Relaxed structures: ReRh on amorphous Al2O3

The learned potential PET-MAD made the oxide and the electrode by melting and quenching. DFT then relaxed the atoms toward forces of 0.1 eV/Å.

A periodic stack of oxide and electrode (Al58O87Re43Rh42), relaxed in r2SCAN:
230
Lattice="10.5 0 0 0 10.5 0 0 0 28.3573" pbc="T T T"
O 8.785 2.277 0.177
O 6.325 6.54 0.322
O 0.715 6.587 0.29
Al 1.466 2.883 0.427
O 8.747 8.205 0.371
O 4.312 10.053 0.376
O 8.947 5.674 0.474
Al 8.334 10.002 0.52
O 3.263 2.37 0.708
Al 4.61 1.178 0.758
O 0.081 3.863 1.046
Al 5.041 5.619 1.094
O 1.697 9.306 1.094
Al 7.341 7.6 1.24
O 0.865 1.358 1.389
O 3.429 6.257 1.436
O 6.861 9.226 1.525
Al 10.359 5.51 1.659
Al 9.005 2.178 1.944
O 8.443 0.485 2.019
O 5.681 1.269 2.147
O 7.681 3.271 2.516
O 5.647 4.787 2.48
O 7.217 6.801 2.788
Al 1.881 9.345 2.818
Al 6.783 10.431 2.815
O 1.045 6.077 2.881
Al 2.739 6.359 3.05
Al 7.569 4.999 3.067
Al 0.876 1.157 3.186
O 9.304 5.394 3.228
Al 6.297 2.442 3.327
O 10.094 2.386 3.343
O 2.568 0.373 3.412
O 0.276 9.906 3.481
O 2.655 8.012 3.706
O 5.873 9.291 4.01
O 3.257 5.012 4.056
O 7.096 1.113 4.224
Al 5.087 4.809 4.173
Al 6.561 7.633 4.191
O 5.015 3.031 4.404
Al 0.003 6.045 4.356
O 6.965 4.616 4.715
O 5.203 6.562 4.678
O 1.255 1.805 5.015
Al 10.405 2.929 5.005
Al 10.457 9.356 5.139
Al 2.499 0.609 5.202
O 0.39 7.583 5.173
O 0.652 4.585 5.253
O 7.842 7.802 5.294
Al 2.297 8.059 5.548
Al 5.216 9.884 5.595
Al 2.425 4.756 5.655
O 4.153 0.814 5.754
O 8.889 2.594 5.826
O 1.622 9.686 5.817
Al 7.766 1.074 5.881
O 9.127 10.166 5.964
Al 4.736 2.481 6.127
O 4.079 8.606 6.08
Al 7.604 3.82 6.177
O 2.782 6.44 6.182
Al 4.528 6.921 6.3
O 3.385 3.567 6.454
O 6.682 10.182 6.532
O 6.493 2.447 6.559
Al 7.958 8.917 6.601
O 8.141 4.943 7.338
O 5.695 6.306 7.361
O 8.091 7.901 7.981
Al 7.326 6.299 8.135
Rh 2.968 3.112 8.734
Rh 5.717 2.472 8.896
Rh 8.294 3.678 9.221
Rh 4.646 5.789 9.154
Rh 0.413 4.025 9.412
Rh 0.56 1.261 9.505
Rh 0.732 6.806 9.533
Rh 0.925 9.271 9.656
Rh 7.918 0.873 9.844
Rh 8.754 8.313 9.998
Re 3.102 7.772 10.194
Re 2.505 5.161 10.307
Rh 6.078 7.864 10.254
Rh 3.081 0.614 10.471
Re 6.761 5.242 10.529
Re 9.134 5.839 10.559
Re 4.492 3.579 10.702
Re 5.487 0.863 10.951
Re 1.927 2.775 11.069
Re 9.634 2.451 11.179
Rh 7.094 2.8 11.351
Re 9.742 10.353 11.399
Re 7.238 9.65 11.655
Re 4.682 6.384 11.786
Rh 4.464 9.237 11.837
Rh 0.508 5.049 12.054
Rh 1.745 9.486 12.057
Rh 10.212 7.758 12.181
Re 2.18 6.929 12.334
Re 7.706 6.908 12.41
Rh 8.524 4.41 12.823
Re 4.948 2.291 13.014
Re 5.874 4.607 12.994
Re 2.901 4.048 13.087
Re 2.572 1.191 13.221
Re 8.544 1.47 13.359
Re 0.453 2.865 13.504
Re 6.232 0.136 13.847
Re 0.176 0.153 13.759
Rh 5.867 7.959 13.838
Rh 8.481 9.085 13.834
Re 3.661 9.442 14.195
Re 3.732 6.418 14.321
Re 9.409 6.592 14.428
Re 1.316 8.073 14.453
Rh 1.18 5.279 14.666
Rh 7.001 5.714 14.894
Rh 6.778 2.623 15.017
Re 9.236 3.907 15.118
Re 4.56 4.091 15.262
Re 4.351 1.263 15.362
Rh 2.199 2.8 15.504
Re 1.963 0.062 15.786
Rh 7.982 0.375 15.798
Rh 10.324 1.606 16.023
Re 10.096 9.334 16.035
Rh 7.775 7.925 16.144
Rh 5.537 9.448 16.169
Re 5.226 6.678 16.54
Re 3.087 8.079 16.51
Rh 0.649 6.89 16.737
Re 2.834 5.284 16.827
Re 8.691 5.603 16.982
Re 0.427 4.23 17.081
Re 6.345 4.329 17.142
Re 8.376 2.814 17.316
Re 6.235 1.425 17.35
Rh 3.956 2.804 17.611
Re 3.768 0.045 17.745
Re 1.663 1.474 17.976
Rh 1.296 9.343 18.096
Re 9.358 0.092 18.179
Re 9.231 8.112 18.234
Rh 6.934 6.828 18.528
Rh 4.602 8.152 18.621
Rh 7.009 9.624 18.557
Re 2.272 6.839 18.707
Rh 4.587 5.357 18.753
Rh 2.115 4.073 18.995
Rh 10.354 5.807 19.02
Rh 7.955 4.438 19.233
Rh 10.152 3.073 19.39
Rh 5.06 1.142 19.471
Rh 7.786 1.576 19.511
Rh 0.384 0.775 19.937
O 2.137 6.625 20.761
O 4.778 4.951 20.9
O 9.727 7.542 20.986
O 5.528 1.793 21.402
O 7.825 4.306 21.354
Al 6.399 5.263 21.476
Al 3.496 5.871 21.6
Al 0.642 6.845 21.711
O 6.82 6.943 21.654
Al 9.468 3.889 21.866
Al 6.483 0.35 21.983
Al 8.358 7.857 21.997
O 7.34 9.304 22.094
O 0.113 5.217 22.419
Al 5.757 8.195 22.517
O 4.195 7.188 22.606
O 5.046 9.87 22.74
Al 5.804 2.776 22.815
O 2.699 5.182 23.051
O 1.281 7.694 23.141
O 7.12 1.545 23.226
O 5.953 4.562 23.219
O 9.285 3.237 23.491
O 8.972 7.463 23.674
Al 1.133 4.782 23.833
Al 2.797 6.871 23.907
O 4.58 2.171 23.954
O 6.31 7.585 24.099
Al 4.205 10.286 24.175
Al 8.29 2.162 24.393
Al 5.713 5.918 24.373
O 2.612 0.608 24.459
Al 2.921 2.366 24.612
O 1.374 3.175 24.609
Al 0.045 7.468 24.592
O 3.298 8.702 24.906
O 1.267 6.164 24.982
O 4.129 6.233 25.121
Al 7.844 7.506 25.117
O 0.28 9.223 25.167
O 9.562 1.29 25.364
Al 1.906 9.777 25.386
O 5.224 0.208 25.563
O 7.917 9.303 25.605
O 7.039 2.338 25.721
O 6.906 5.915 25.728
Al 5.296 1.974 25.771
Al 0.19 2.635 25.929
Al 9.445 10.116 25.998
O 3.736 2.83 26.082
O 9.405 7.172 26.13
Al 4.224 7.657 26.125
O 9.876 4.003 26.51
Al 6.429 9.776 26.488
O 5.662 8.282 26.738
O 2.061 10.027 27.086
O 1.059 1.916 27.303
Al 6.502 5.382 27.327
O 3.099 7.5 27.486
Al 7.25 2.185 27.58
O 7.241 0.311 27.664
O 5.404 2.117 27.73
Al 3.842 3.417 27.72
O 7.361 3.984 27.747
O 9.828 10.218 27.737
Al 9.684 7.001 27.841
O 4.845 4.853 27.856
O 2.309 4.369 27.989
Al 9.145 4.004 28.069
Al 0.901 0.3 28.279
Al 2.341 6.089 28.281
Al 2.991 9.114 28.281

A periodic stack of oxide and electrode (Al58O87Re43Rh42), relaxed in r2SCAN:
230
Lattice="10.5 0 0 0 10.5 0 0 0 27.4199" pbc="T T T"
O 10.05 0.674 0.004
O 7.275 2.201 0.197
O 6.861 7.271 0.31
O 2.318 9.566 0.259
O 2.457 1.476 0.523
Al 2.241 7.654 0.463
O 4.135 7.716 0.685
Al 0.502 9.739 0.742
Al 8.41 0.959 0.817
O 5.218 3.486 0.846
Al 7.034 3.937 1.054
Al 1.47 4.363 1.202
O 0.323 2.909 1.251
O 2.332 6.055 1.299
O 0.681 8.058 1.429
O 10.416 5.19 1.768
Al 2.669 0.362 1.966
Al 7.184 7.045 2.058
O 6.705 5.37 2.183
Al 4.278 3.151 2.308
O 0.945 0.141 2.402
O 8.742 0.545 2.443
O 8.055 3.38 2.374
Al 10.491 6.798 2.438
Al 4.46 8.069 2.372
Al 9.761 3.673 2.478
O 2.753 4.031 2.584
O 3.871 1.46 2.765
O 8.78 7.249 2.822
O 6.166 8.384 2.762
Al 2.715 5.753 2.977
O 3.379 9.319 2.977
Al 10.13 0.873 3.426
O 4.161 6.62 3.4
O 5.46 3.26 3.623
O 1.242 6.407 3.692
Al 7.12 4.271 3.779
O 10.259 2.648 3.876
O 9.03 5.039 4.21
Al 4.687 1.482 4.36
Al 6.375 9.237 4.385
O 6.213 0.49 4.578
Al 8.427 6.722 4.597
O 6.744 6.022 4.68
Al 3.231 9.15 4.828
Al 5.08 6.544 4.978
O 9.962 0.095 5.066
O 7.794 8.525 5.059
O 3.337 0.422 5.182
O 7.784 3.173 5.151
O 4.936 8.408 5.157
Al 9.623 3.682 5.256
Al 1.022 6.654 5.445
O 9.902 7.393 5.485
O 2.192 7.988 5.59
Al 6.904 1.803 5.748
Al 9.331 9.049 5.735
O 4.262 5.316 5.884
O 5.142 2.281 5.964
O 0.637 4.962 5.961
O 2.584 2.934 6.538
Al 4.241 3.72 6.64
O 10.236 2.673 6.677
Al 10.016 0.85 6.8
Al 2.774 1.121 6.763
O 8.046 1.073 6.886
O 1.261 0.373 7.272
Al 1.111 3.822 7.259
O 9.517 9.619 7.375
Rh 4.188 8.772 7.575
Rh 4.833 5.889 8.065
Rh 4.751 1.138 8.156
Rh 9.495 6.614 8.586
Re 7.454 1.37 8.746
Re 6.024 3.489 8.745
Rh 9.039 3.686 8.716
Rh 6.742 8.174 8.827
Re 2.077 9.631 8.788
Re 3.465 3.551 9.297
Re 7.164 5.747 9.31
Rh 1.253 5.192 9.414
Re 9.474 9.4 9.352
Re 3.647 7.306 9.673
Re 4.785 9.673 9.833
Re 0.916 7.719 9.937
Rh 0.84 2.586 10.043
Re 2.911 1.093 10.209
Re 9.073 1.395 10.591
Rh 7.193 10.056 10.637
Re 5.366 1.698 10.679
Re 7.461 3.402 10.746
Re 4.992 5.12 10.705
Re 9.406 5.239 10.736
Re 8.506 7.628 10.899
Rh 0.735 10.349 10.95
Re 5.883 7.578 11.24
Re 2.93 9.114 11.474
Re 3.107 3.422 11.713
Re 2.746 6.161 11.7
Rh 0.813 4.505 12.124
Re 7.196 5.446 12.313
Re 9.205 9.706 12.446
Rh 7.258 1.293 12.54
Re 0.524 7.67 12.457
Re 0.931 1.96 12.564
Rh 9.064 3.218 12.653
Re 5.619 3.312 12.805
Re 3.532 1.13 12.901
Rh 5.272 9.565 12.889
Rh 4.856 5.905 13.315
Rh 7.498 7.863 13.447
Re 9.446 5.978 13.47
Rh 1.295 9.996 13.523
Re 3.186 7.873 13.67
Rh 1.644 5.764 14.188
Rh 3.563 3.769 14.345
Re 9.655 1.185 14.395
Re 7.369 10.202 14.476
Re 5.302 1.617 14.829
Rh 7.633 2.809 14.827
Rh 10.431 3.725 14.76
Re 9.747 8.639 14.77
Rh 7.102 5.663 14.865
Re 1.892 1.777 14.969
Rh 3.63 10.05 14.989
Re 5.404 7.98 15.057
Rh 1.637 8.1 15.604
Rh 3.739 6.036 15.788
Rh 9.931 6.086 16.02
Rh 5.529 4.068 16.228
Re 7.799 7.773 16.197
Re 0.783 10.419 16.284
Re 1.866 4.279 16.375
Re 5.852 9.961 16.597
Re 3.713 2.5 16.729
Re 8.538 10.38 16.708
Re 9.55 2.303 16.75
Re 8.119 4.339 16.904
Rh 6.831 1.876 17.171
Rh 5.898 6.471 17.279
Rh 3.944 8.16 17.345
Rh 3.515 0.231 17.524
Rh 9.933 8.329 17.578
Rh 1.425 2.135 17.743
Rh 1.608 6.534 17.699
Rh 0.013 4.432 18.134
Rh 3.688 4.748 18.122
Re 1.793 9.011 18.276
Rh 8.407 6.352 18.423
Rh 7.18 8.819 18.356
Rh 10.159 0.381 18.577
Rh 6.46 4.263 18.663
Rh 0.24 7.164 19.702
Rh 1.821 5.183 19.827
Al 3.443 0.306 19.994
O 2.051 9.62 20.178
O 4.779 1.546 20.273
O 7.443 8.541 20.416
O 7.588 0.773 20.506
O 4.758 4.159 20.569
O 2.348 1.685 20.798
O 10.033 0.496 20.854
O 10.028 3.205 20.861
O 4.692 9.706 20.943
Al 8.594 9.749 20.904
Al 8.898 1.91 21.01
Al 7.438 6.831 20.98
Al 5.92 0.534 21.098
Al 3.814 2.76 21.087
O 5.596 6.826 21.242
Al 0.773 9.832 21.32
O 10.051 8.522 21.445
Al 1.105 2.786 21.454
O 2.336 4.093 21.716
O 7.331 4.933 21.686
Al 5.567 5.143 21.704
Al 4.552 8.159 21.776
O 2.914 7.815 22.246
O 8.354 2.288 22.683
O 7.941 7.216 22.749
O 8.338 9.872 22.681
O 6.098 0.975 22.779
O 4.025 2.604 22.941
Al 8.28 4.064 22.913
O 1.238 10.047 23.025
O 0.866 2.325 23.232
Al 3.292 4.186 23.214
Al 9.259 8.359 23.157
O 4.84 5.075 23.365
O 5.399 8.503 23.38
Al 1.872 8.377 23.491
Al 7.801 0.808 23.616
O 9.736 4.575 23.785
O 0.263 7.739 23.983
Al 5.09 1.653 24.096
Al 6.891 7.81 24.06
Al 0.669 0.818 24.169
Al 0.608 3.674 24.347
O 7.389 4.198 24.476
O 2.166 4.574 24.501
O 9.464 0.529 24.648
Al 4.326 9.202 24.599
O 4.003 0.414 24.839
O 2.796 8.558 24.919
O 8.268 8.584 24.916
Al 5.711 4.788 24.959
O 6.691 0.821 25.076
O 6.518 6.523 25.278
O 5.173 3.046 25.395
Al 8.891 4.356 25.549
O 1.559 1.151 25.655
Al 0.183 7.341 25.715
O 10.262 3.222 25.864
O 9.413 6.141 25.957
O 5.42 8.788 25.954
Al 9.087 9.911 25.991
Al 2.667 5.236 26.127
O 4.405 5.684 26.122
O 1.694 6.724 26.388
Al 6.222 10.29 26.427
Al 3.037 0.497 26.535
Al 7.808 6.439 26.536
O 10.352 8.836 26.584
Al 5.235 7.195 26.783
Al 5.594 2.331 26.986
O 2.037 3.908 27.039
O 7.697 4.716 26.988
Al 0.865 2.179 27.114
O 4.894 0.712 27.186
O 7.763 10.085 27.223

A periodic stack of oxide and electrode (Al58O87Re43Rh42), relaxed in r2SCAN:
230
Lattice="10.5 0 0 0 10.5 0 0 0 28.0459" pbc="T T T"
O 6.252 0.015 0.185
O 0.776 0.656 0.176
O 8.435 1.827 0.334
O 5.947 7.386 0.304
Al 6.858 8.849 0.524
Al 6.683 5.835 0.58
Al 9.635 7.132 0.735
Al 9.965 1.406 1.046
Al 3.63 6.021 1.145
Al 2.285 1.364 1.207
O 5.171 4.991 1.263
Al 2.063 8.63 1.43
O 8.219 6.311 1.534
Al 7.288 0.861 1.622
O 0.618 7.533 1.721
O 3.344 2.678 1.917
O 6.194 2.146 2.058
O 2.349 5.178 2.072
O 3.421 7.622 2.112
O 7.159 9.524 2.144
O 2.396 10.282 2.139
O 0.769 2.066 2.199
Al 5.032 3.387 2.247
O 9.035 0.82 2.452
Al 1.19 6.133 3.065
Al 2.575 3.626 3.237
Al 8.341 5.954 3.234
O 10.044 5.535 3.433
Al 10.255 1.377 3.569
O 4.29 4.113 3.753
O 7.294 4.688 3.768
Al 7.06 8.984 3.791
Al 2.367 0.227 3.856
Al 3.725 7.839 3.924
O 8.205 7.559 4.061
O 5.593 7.993 4.132
O 1.813 7.346 4.25
O 2.667 1.909 4.318
O 0.653 0.026 4.362
O 1.568 4.597 4.35
O 9.899 2.704 4.605
O 3.456 9.555 4.577
O 7.3 10.422 4.729
Al 10.393 4.415 4.886
Al 4.348 4.873 5.321
O 3.965 6.596 5.285
O 5.372 2.137 5.478
Al 7.419 4.368 5.473
Al 6.833 1.268 5.734
Al 3.696 2.165 5.749
Al 8.701 7.201 5.728
O 8.919 5.416 5.758
Al 5.602 7.23 5.791
Al 1.398 7.405 5.988
O 10.175 8.092 6.026
Al 0.271 9.838 6.004
O 5.959 5.291 6.084
O 7.895 2.752 6.155
O 3.319 3.824 6.342
Al 9.66 2.344 6.4
Al 3.481 9.651 6.389
O 7.227 7.77 6.527
O 1.835 9.038 6.525
O 10.052 0.704 6.738
O 0.314 3.712 6.654
O 4.912 8.693 6.738
O 3.173 0.847 6.833
O 6.807 0.382 7.249
O 1.705 6.152 7.205
Al 1.862 4.328 7.305
Al 6.491 9.199 7.465
Rh 5.664 4.783 8.495
Re 2.41 0.772 8.789
Rh 6.336 1.282 9.05
Rh 7.467 7.703 9.147
Re 2.315 6.29 9.283
Re 4.689 6.851 9.449
Rh 0.343 3.991 9.531
Rh 10.283 7.475 9.509
Re 3.114 3.709 9.749
Rh 8.022 3.557 9.783
Re 3.064 9.112 9.807
Rh 9.617 1.584 10.007
Re 5.535 9.49 9.986
Re 8.528 9.772 10.241
Re 0.73 9.968 10.32
Re 4.075 1.104 10.504
Re 5.591 3.258 10.617
Re 6.742 5.697 10.632
Re 9.264 5.62 10.753
Re 1.516 1.923 10.914
Rh 7.337 1.425 11.397
Rh 4.09 5.436 11.403
Rh 1.642 7.602 11.451
Re 1.724 4.826 11.552
Rh 6.94 8.198 11.566
Rh 4.268 7.968 11.867
Re 9.65 8.361 11.987
Re 10.138 3.484 12.231
Re 2.516 10.143 12.166
Rh 3.449 3.062 12.406
Re 7.525 3.99 12.381
Rh 10.244 0.444 12.492
Re 5.424 10.196 12.534
Rh 0.086 6.123 13.002
Re 8.061 6.37 12.998
Re 7.954 10.046 13.075
Re 5.797 2.214 13.307
Rh 5.643 5.745 13.331
Re 1.409 1.827 13.615
Re 2.826 6.449 13.714
Re 8.5 2.062 13.877
Rh 1.044 8.63 13.903
Rh 6.409 8.198 14.079
Rh 3.751 1.168 14.263
Re 1.465 4.202 14.269
Rh 3.848 9.039 14.267
Rh 9.306 4.542 14.674
Re 9.123 7.943 14.66
Rh 4.141 4.122 14.818
Re 6.767 3.754 14.983
Re 6.056 0.147 15.228
Re 9.154 10.473 15.314
Re 1.569 0.161 15.499
Rh 7.291 6.203 15.523
Re 4.647 6.73 15.465
Rh 0.73 6.43 15.576
Rh 10.391 2.225 15.759
Re 2.418 2.637 16.329
Rh 7.753 1.824 16.439
Rh 2.625 8.145 16.368
Re 5.123 2.342 16.504
Rh 7.317 8.69 16.472
Re 0.17 8.757 16.636
Re 2.934 5.293 16.729
Re 3.904 10.358 16.675
Re 0.246 4.455 17.034
Rh 5.546 4.976 17.103
Re 8.224 4.293 17.29
Re 9.029 6.766 17.294
Rh 4.948 8.235 17.69
Re 9.006 10.353 17.848
Re 6.356 0.102 17.86
Rh 0.922 0.729 17.904
Re 1.341 6.631 18.163
Rh 3.835 3.48 18.426
Rh 9.307 2.327 18.538
Rh 6.539 2.85 18.598
Rh 2.413 9.177 18.71
Rh 1.34 3.174 18.778
Rh 4.233 0.914 18.866
Rh 7.114 5.886 18.93
Rh 3.615 6.174 18.934
Rh 7.522 8.474 18.944
Rh 10.186 8.242 19.047
Rh 9.79 5.217 19.284
Al 8.283 2.017 20.886
O 2.344 9.631 20.881
Al 8.497 9.83 20.859
O 10.209 8.913 21.029
O 9.602 0.733 21.095
O 6.924 3.327 21.148
O 6.787 5.983 21.073
O 3.269 6.461 21.156
O 7.191 0.516 21.315
O 4.652 1.28 21.266
O 1.385 1.76 21.357
Al 3.302 8.234 21.448
O 5.108 8.71 21.399
Al 0.739 10.397 21.41
O 9.566 5.927 21.452
Al 5.359 2.923 21.744
O 3.651 3.544 21.65
Al 8.068 4.801 21.664
Al 3.047 1.822 21.805
O 9.244 3.323 21.75
Al 6.393 7.508 21.816
Al 5.637 10.384 21.832
Al 9.549 7.611 21.947
O 7.933 8.403 21.943
Al 0.375 2.958 22.243
Al 2.856 5.074 22.175
O 1.144 4.596 22.53
O 2.966 8.021 23.204
O 0.822 10.014 23.159
O 8.285 5.328 23.42
Al 10.23 5.569 23.368
O 0.058 7.347 23.377
O 3.032 1.252 23.469
O 5.452 2.78 23.504
O 5.949 7.177 23.512
O 5.445 10.39 23.572
O 3.758 5.329 23.739
O 0.412 2.315 23.873
Al 4.207 7.043 24.078
Al 1.375 8.445 24.134
Al 1.494 0.739 24.257
Al 4.595 1.378 24.379
Al 7.128 6.165 24.509
Al 4.826 4.091 24.601
O 0.024 5.02 25.063
Al 5.594 9.453 25.134
O 5.966 5.158 25.251
O 2.067 9.723 25.272
O 3.868 2.848 25.381
Al 0.263 3.164 25.464
O 1.821 7.106 25.453
O 4.43 8.071 25.53
O 8.371 6.726 25.665
O 7.159 9.12 25.676
O 4.811 0.369 25.847
O 1.294 1.505 25.92
O 10.164 9.299 26.051
Al 8.651 8.478 26.214
O 9.178 3.362 26.254
Al 9.095 5.234 26.426
Al 2.66 2.501 26.556
O 1.607 3.918 26.607
Al 1.381 5.727 26.557
Al 2.965 7.926 26.553
Al 1.054 10.133 26.74
O 6.144 2.517 26.938
Al 7.73 3.017 27.275
Al 5.212 1.147 27.375
O 10.326 6.049 27.498
O 7.679 4.801 27.571
O 2.903 6.363 27.575
O 2.182 8.98 27.746
O 3.403 1.484 27.788
O 8.57 8.373 28.022

A periodic stack of oxide and electrode (Al58O87Re43Rh42), relaxed in r2SCAN:
230
Lattice="10.5 0 0 0 10.5 0 0 0 27.7741" pbc="T T T"
O 8.627 6.144 0.015
O 7.961 0.685 0.275
O 7.84 3.246 0.542
Al 4.652 5.452 0.546
O 5.098 3.682 0.727
O 5.619 6.873 0.735
Al 7.385 7.361 0.655
O 2.93 5.572 1.001
O 4.326 1.037 1.12
O 3.478 8.848 1.086
Al 1.812 7.949 1.222
O 0.367 6.71 1.312
Al 2.631 10.494 1.314
Al 0.487 2.426 1.415
O 6.719 8.896 1.604
Al 6.636 3.53 1.741
Al 8.235 1.068 1.938
O 1.292 3.844 1.926
Al 5.025 8.393 1.942
O 1.114 9.499 1.852
O 1.894 1.471 2.017
O 8.142 7.06 2.304
O 9.623 2.085 2.464
Al 1.837 5.454 2.519
O 6.7 1.842 2.558
O 8.933 10.12 2.617
Al 5.087 1.092 2.732
O 6.37 4.865 2.778
Al 9.802 6.675 2.755
O 2.288 7.181 2.813
Al 7.915 8.755 2.954
O 4.926 9.903 3.139
Al 2.449 2.84 3.161
O 4.879 7.374 3.474
Al 0.224 9.56 3.487
O 2.989 4.526 3.579
O 4.026 2.082 3.74
O 0.291 5.578 3.692
O 9.64 8.107 3.877
Al 6.106 6.11 3.961
Al 10.089 1.929 4.155
Al 3.045 7.797 4.301
O 1.239 2.468 4.42
O 1.802 9.184 4.405
O 7.14 8.761 4.581
O 10.193 0.275 4.737
Al 5.493 9.499 4.794
O 8.757 2.664 5.029
Al 3.534 4.973 5.191
O 7.502 6.223 5.192
O 5.792 0.711 5.299
O 5.18 5.464 5.361
Al 0.719 5.747 5.408
O 2.438 6.379 5.41
Al 8.567 7.719 5.444
Al 4.452 2.083 5.543
O 3.967 8.909 5.55
Al 7.231 1.803 5.664
O 6.036 3.081 5.84
Al 2.445 9.896 5.91
O 3.307 3.475 6.071
O 10.126 6.881 6.129
O 2.946 1.078 6.198
Al 1.714 2.6 6.174
O 0.595 4.202 6.249
Al 6.655 4.804 6.272
Al 9.863 0.16 6.53
Al 9.565 3.305 6.588
O 9.025 8.988 6.694
O 8.226 0.963 6.821
O 0.178 1.851 6.894
O 0.982 9.627 6.933
O 8.173 4.237 7.055
Al 0.01 8.154 7.324
Rh 5.182 4.754 8.443
Rh 7.113 0.897 8.588
Rh 3.378 0.883 8.841
Rh 7.662 6.562 8.882
Rh 2.509 6.835 8.908
Rh 7.767 3.628 9.079
Rh 0.116 3.19 9.153
Re 5.209 2.497 9.348
Rh 2.871 3.712 9.436
Rh 5.129 7.139 9.35
Rh 10.466 7.038 9.452
Re 8.572 8.983 9.594
Re 9.276 0.99 9.907
Rh 5.804 9.755 9.945
Re 0.57 9.635 10.122
Re 3.357 8.871 10.186
Re 6.364 5.106 10.682
Re 9.074 5.442 10.66
Rh 1.603 1.669 10.816
Re 1.161 4.603 11.017
Re 3.497 5.871 10.997
Re 6.965 1.906 11.071
Re 4.16 0.845 11.177
Re 6.774 7.666 11.185
Re 1.571 7.51 11.328
Re 9.251 3.032 11.382
Re 4.53 3.431 11.664
Re 9.478 8.178 11.819
Re 7.663 10.078 11.853
Re 2.277 10.01 12.204
Re 10.2 0.255 12.261
Rh 4.928 9.16 12.484
Re 8.063 5.993 12.871
Rh 5.248 6.297 12.859
Re 6.866 3.839 13.047
Rh 0.157 5.926 12.99
Re 2.602 4.588 13.217
Re 5.697 1.284 13.261
Rh 3.071 1.892 13.304
Rh 0.484 3.096 13.254
Re 8.51 1.845 13.562
Re 2.815 7.066 13.613
Rh 7.067 8.214 13.753
Re 0.702 8.594 13.87
Re 1.02 0.749 14.362
Rh 4.745 3.731 14.365
Re 8.728 9.954 14.543
Rh 3.326 10.014 14.63
Re 9.011 4.327 14.836
Rh 9.281 7.055 14.984
Re 6.569 5.745 15.081
Re 4.879 7.883 15.127
Rh 6.001 10.277 15.334
Re 1.057 5.642 15.378
Rh 6.842 2.356 15.515
Rh 1.921 3.19 15.599
Re 4.199 1.736 15.721
Rh 3.77 5.662 15.727
Re 9.945 2.037 15.834
Rh 2.175 7.92 16.029
Re 0.126 9.617 16.17
Rh 7.532 8.293 16.45
Rh 8.079 0.42 16.915
Rh 2.052 0.757 16.904
Rh 5.702 4.148 17.002
Re 8.158 5.544 17.017
Rh 10.403 4.16 17.225
Re 4.07 9.375 17.215
Rh 0.007 6.963 17.423
Re 8.132 3.094 17.497
Re 5.531 6.891 17.452
Re 5.65 1.185 17.74
Rh 2.161 5.247 17.737
Re 3.493 2.881 17.799
Rh 10.066 1.357 18.284
Rh 9.306 9.194 18.322
Re 6.23 9.277 18.372
Re 3.28 7.366 18.549
Rh 1.528 9.166 18.452
Rh 7.862 7.109 18.868
Rh 3.506 0.735 19.027
Rh 4.404 5.073 18.984
Rh 6.953 4.548 19.263
Rh 7.372 1.776 19.366
Rh 5.307 7.572 19.946
O 9.235 6.69 20.39
Al 9.785 8.367 20.647
O 0.003 1.15 20.716
O 2.849 0.838 21.012
Al 1.24 0.062 21.22
O 0.979 8.774 21.271
O 7.716 2.175 21.443
Al 9.095 5.371 21.485
Al 9.445 2.135 21.637
O 7.328 4.917 21.55
O 10.047 3.846 21.651
Al 3.493 2.231 21.826
O 4.873 3.373 21.753
O 8.733 8.998 21.868
O 6.022 7.795 22.023
Al 6.606 3.36 22.075
O 2.491 3.668 22.177
O 0.666 6.244 22.154
Al 1.01 4.528 22.427
Al 1.854 7.611 22.432
O 3.234 6.31 22.596
Al 3.996 4.693 22.711
O 3.354 8.764 22.652
Al 7.265 9.044 22.727
Al 7.065 6.42 22.901
O 1.396 0.308 23.042
O 8.793 6.06 23.113
Al 4.533 7.462 23.092
O 5.537 5.615 23.313
O 6.713 0.015 23.363
O 3.929 1.365 23.382
O 9.348 1.531 23.374
Al 3.069 10.301 23.43
O 6.521 2.713 23.815
Al 7.644 1.302 23.981
Al 10.334 6.457 23.966
O 0.585 4.778 24.111
O 1.042 7.839 24.132
O 7.234 7.871 24.097
Al 0.27 0.945 24.224
O 4.142 4.012 24.415
Al 4.862 2.409 24.496
O 4.714 7.349 24.899
O 3.005 9.706 25.097
O 0.894 2.34 25.161
Al 4.959 5.528 25.163
Al 0.146 3.923 25.544
O 9.634 6.413 25.603
Al 6.325 7.881 25.624
Al 1.406 8.866 25.586
O 0.472 10.408 25.639
O 7.911 1.046 25.721
O 6.606 5.872 25.848
O 8.918 3.731 25.939
O 4.661 1.639 26.112
Al 8.255 5.405 26.237
O 5.622 9.623 26.276
Al 4.051 10.392 26.341
Al 1.292 1.395 26.642
O 4.005 5.236 26.642
Al 7.281 10.162 26.816
O 0.818 4.952 26.858
O 7.592 8.388 26.878
Al 8.544 2.223 27.079
O 1.219 7.885 27.079
O 2.526 0.274 27.296
O 2.542 2.87 27.295
Al 2.445 4.638 27.343
Al 10.413 6.536 27.292
O 10.387 1.986 27.591
Al 4.186 2.356 27.721
